Relaxed point defects in Sc3Ni (Pnma)

Each is one defect in a periodic cell, named by the atoms that it adds and removes. Nearby atoms may have rearranged, and its site needn't be the most stable one. Unless it was free, the lattice is the bulk crystal's, which may come from another functional.

One interstitial H atom (HNi4Sc12, net moment 2 μB), relaxed in r2SCAN with the lattice free:
17
Lattice="-0.0055 -0.0103 5.83 6.3332 0.0213 -0.0056 0.0297 8.9226 -0.016" pbc="T T T"
Ni 2.568 2.258 0.301
Sc 6.212 6.748 0.789
Sc 4.349 0.597 1.072
Sc 4.359 3.946 1.085
Sc 1.155 0.591 1.881
Sc 1.19 3.932 1.873
Sc 3.036 6.715 2.184
Ni 5.721 2.273 2.652
H 3.22 0.041 2.949
Ni 0.749 6.731 3.23
Sc 3.434 2.289 3.698
Sc 5.28 5.073 4.009
Sc 5.315 8.413 4.001
Sc 2.111 5.058 4.798
Sc 2.121 8.408 4.81
Sc 0.258 2.256 5.093
Ni 3.902 6.747 5.582
